Relaxed surfaces of MgCrCo2P2 (P21/m)

Miller indices refer to the conventional cell with roughly a = 6.0 Å, b = 3.6 Å, c = 6.9 Å, beta = 89.5°. A slab's termination, or an adsorbate's site, needn't be the most stable one. Unless it was free, the lattice is the bulk crystal's, which may come from another functional.

A (101) slab (16 Co, 8 Cr, 8 Mg and 16 P atoms), relaxed in r2SCAN:
48
Lattice="3.6162 0 0 0 9.0208 0 0 0 30.9063" pbc="T T F"
P 0.904 0.232 7.175
Cr 2.712 1.973 7.315
Mg 0.904 6.66 7.288
Co 2.712 4.665 7.996
P 0.904 3.477 8.206
Co 2.712 8.559 8.332
Co 0.904 1.348 9.139
P 2.712 6.504 9.214
Co 0.904 5.278 9.747
Mg 2.712 3.283 10.121
P 2.712 0.645 10.219
Cr 0.904 7.891 10.296
Cr 2.712 6.087 11.646
P 0.904 4.314 11.738
Mg 0.904 1.665 11.853
Co 2.712 8.73 12.258
P 0.904 7.496 12.724
Co 2.712 3.582 12.83
Co 0.904 5.443 13.614
P 2.712 1.526 13.695
Co 0.904 0.292 14.157
Mg 2.712 7.347 14.567
P 2.712 4.714 14.716
Cr 0.904 2.94 14.796
Cr 2.712 1.113 16.11
P 0.904 8.36 16.191
Mg 0.904 5.727 16.339
Co 2.712 3.762 16.749
P 0.904 2.528 17.212
Co 2.712 7.631 17.292
Co 0.904 0.472 18.076
P 2.712 5.578 18.182
Co 0.904 4.345 18.648
Mg 2.712 2.388 19.053
P 2.712 8.76 19.168
Cr 0.904 6.988 19.26
Cr 2.712 5.183 20.611
P 0.904 3.409 20.687
Mg 0.904 0.77 20.785
Co 2.712 7.796 21.16
P 0.904 6.57 21.692
Co 2.712 2.705 21.768
Co 0.904 4.515 22.574
P 2.712 0.576 22.701
Co 0.904 8.409 22.911
Cr 0.904 2.08 23.591
Mg 2.712 6.414 23.618
P 2.712 3.822 23.731

A (100) slab (16 Co, 8 Cr, 8 Mg and 16 P atoms, net moment 2.6 μB), relaxed in r2SCAN:
48
Lattice="3.6162 0 0 0 13.3722 0 0 0 26.6135" pbc="T T F"
Mg 2.712 4.988 7.068
Mg 0.904 2.21 7.349
Co 0.904 6.31 8.419
Co 0.904 12.955 8.365
P 2.712 0.812 8.647
P 2.712 7.567 8.598
P 0.904 10.784 8.942
P 0.904 4.243 9.002
Co 2.712 2.962 9.373
Co 2.712 9.615 9.442
Cr 2.712 5.582 10.186
Cr 2.712 12.175 10.163
Cr 0.904 1.123 10.437
Cr 0.904 7.852 10.416
Co 0.904 3.77 11.184
Co 0.904 10.449 11.188
P 2.712 2.5 11.517
P 2.712 9.192 11.54
P 0.904 5.899 11.922
P 0.904 12.568 11.917
Co 2.712 0.433 12.413
Co 2.712 7.122 12.42
Mg 2.712 4.546 13.188
Mg 2.712 11.241 13.202
Mg 0.904 2.163 13.411
Mg 0.904 8.858 13.426
Co 0.904 6.282 14.194
Co 0.904 12.971 14.2
P 2.712 0.836 14.697
P 2.712 7.505 14.691
P 0.904 4.211 15.074
P 0.904 10.904 15.097
Co 2.712 2.955 15.426
Co 2.712 9.634 15.43
Cr 2.712 5.552 16.198
Cr 2.712 12.281 16.176
Cr 0.904 7.822 16.428
Cr 0.904 1.229 16.451
Co 0.904 3.789 17.171
Co 0.904 10.442 17.24
P 2.712 9.161 17.612
P 2.712 2.62 17.671
P 0.904 5.837 18.016
P 0.904 12.591 17.966
Co 2.712 0.449 18.248
Co 2.712 7.094 18.194
Mg 2.712 11.194 19.264
Mg 0.904 8.416 19.545

A (11-2) slab (40 Co, 20 Cr, 20 Mg and 40 P atoms), relaxed in r2SCAN:
120
Lattice="9.6967 0 0 -4.8007 13.2323 0 0 0 24.6633" pbc="T T F"
P 2.1 1.901 7.299
Mg 4.428 6.236 7.349
P -0.3 8.517 7.299
Mg 2.028 12.852 7.349
P -1.07 3.699 7.355
Co 3.187 3.78 7.386
P -3.47 10.316 7.355
Co 0.787 10.396 7.386
Mg -0.351 1.135 7.619
Cr -0.234 6.03 7.641
Mg -2.752 7.751 7.619
Cr -2.635 12.646 7.641
Co 6.939 2.403 7.82
Co 4.539 9.02 7.82
Co 6.98 4.981 7.94
Co 4.579 11.597 7.94
Cr 4.317 1.354 8.106
P 5.202 3.682 8.082
Cr 1.916 7.97 8.106
P 2.802 10.298 8.082
P 2.099 5.474 8.23
P -0.301 12.09 8.23
Co 0.862 3.567 8.367
Co -1.539 10.183 8.367
Co 1.841 1.346 9.483
Co -0.559 7.962 9.483
P 7.234 1.181 9.579
P -1.816 6.13 9.555
P 4.833 7.798 9.579
P -4.217 12.747 9.555
Cr 8.154 3.55 9.836
Cr 5.754 10.166 9.836
Mg 3.113 3.7 9.866
Mg 0.712 10.316 9.866
Co 3.066 6.517 10.021
Co 0.666 13.133 10.021
Co 5.595 2.573 10.115
Co 3.194 9.189 10.115
Mg 5.528 5.332 10.189
Mg 3.128 11.948 10.189
Cr 0.495 5.52 10.285
Cr -1.905 12.136 10.285
P 3.828 1.254 10.544
P 0.706 3.003 10.54
P 1.427 7.87 10.544
P -1.694 9.619 10.54
Co 9.178 1.121 10.693
Co 6.778 7.738 10.693
Co -1.897 5.492 11.714
Co -4.297 12.108 11.714
P 6.596 3.612 11.819
P 4.196 10.228 11.819
P 3.48 5.357 11.877
P 1.08 11.973 11.877
Cr 6.783 1.088 12.086
Mg 1.738 1.235 12.137
Cr 4.382 7.705 12.086
Mg -0.662 7.851 12.137
Co 1.704 4.045 12.259
Co -0.696 10.662 12.259
Co 4.244 0.105 12.404
Co 1.843 6.721 12.404
Mg 4.209 2.916 12.526
Mg 1.809 9.532 12.526
Cr -0.835 3.062 12.577
Cr -3.235 9.678 12.577
P 9.048 0.538 12.844
P 0.067 5.409 12.787
P 6.648 7.155 12.844
P -2.333 12.025 12.787
Co 5.444 5.275 12.95
Co 3.044 11.891 12.95
Co 6.466 3.029 13.97
Co 4.066 9.645 13.97
P 5.242 1.148 14.123
P 2.12 2.896 14.12
P 2.841 7.764 14.123
P -0.28 9.512 14.12
Cr 3.052 5.247 14.379
Cr 0.652 11.863 14.379
Co 0.353 1.577 14.549
Mg 7.716 5.435 14.475
Co -2.047 8.193 14.549
Mg 5.316 12.051 14.475
Co 0.481 4.249 14.642
Co -1.919 10.865 14.642
Mg 2.835 0.451 14.798
Cr 7.49 0.6 14.827
Mg 0.435 7.067 14.798
Cr 5.09 7.216 14.827
P 8.411 2.969 15.084
P 5.364 4.636 15.108
P 6.01 9.585 15.084
P 2.963 11.252 15.108
Co 4.107 2.804 15.18
Co 1.706 9.42 15.18
Co 5.086 0.583 16.296
Co 2.686 7.199 16.296
P 1.449 5.292 16.434
P -0.952 11.909 16.434
P 0.746 0.469 16.581
Cr 1.631 2.796 16.557
P -1.655 7.085 16.581
Cr -0.769 9.412 16.557
Co 6.264 5.785 16.724
Co 3.864 12.401 16.724
Co 8.706 1.747 16.844
Co 6.305 8.363 16.844
Mg 6.299 3.015 17.045
Cr 3.782 4.737 17.022
Mg 3.899 9.631 17.045
Cr 1.381 11.353 17.022
Co 2.761 0.371 17.278
P 7.017 0.451 17.308
Mg -0.881 4.531 17.315
Co 0.36 6.987 17.278
P 4.617 7.067 17.308
Mg -3.281 11.147 17.315
P 3.847 2.25 17.364
P 1.447 8.866 17.364

A (10-1) slab (16 Co, 8 Cr, 8 Mg and 16 P atoms), relaxed in r2SCAN:
48
Lattice="3.6162 0 0 0 8.9972 0 0 0 30.9159" pbc="T T F"
Mg 0.904 8.394 7.042
P 2.712 1.225 7.159
Cr 2.712 3.588 7.471
Co 0.904 5.792 7.881
P 2.712 6.93 8.304
Co 0.904 1.772 8.381
P 0.904 3.949 9.025
Co 2.712 8.99 9.17
Co 2.712 5.135 9.685
Cr 0.904 7.12 10.138
P 0.904 0.575 10.306
Mg 2.712 2.436 10.256
P 2.712 6.191 11.643
Mg 0.904 4.353 11.668
Cr 2.712 8.635 11.822
Co 0.904 1.669 12.255
Co 0.904 6.782 12.836
P 2.712 2.844 12.859
Co 2.712 4.961 13.604
P 0.904 8.905 13.566
Co 2.712 1.081 14.175
Cr 0.904 3.108 14.618
Mg 2.712 7.392 14.742
P 0.904 5.544 14.786
P 2.712 2.162 16.13
Mg 0.904 0.314 16.175
Cr 2.712 4.598 16.298
Co 0.904 6.625 16.741
Co 0.904 2.745 17.312
P 2.712 7.798 17.35
Co 2.712 0.924 18.08
P 0.904 4.862 18.057
Co 2.712 6.037 18.662
Cr 0.904 8.068 19.094
Mg 2.712 3.354 19.248
P 0.904 1.516 19.273
P 2.712 7.131 20.61
Mg 0.904 5.27 20.66
Cr 2.712 0.586 20.778
Co 0.904 2.571 21.23
Co 0.904 7.713 21.746
P 2.712 3.757 21.89
Co 2.712 5.934 22.535
P 0.904 0.776 22.612
Co 2.712 1.914 23.035
Cr 0.904 4.118 23.445
P 0.904 6.481 23.757
Mg 2.712 8.309 23.874
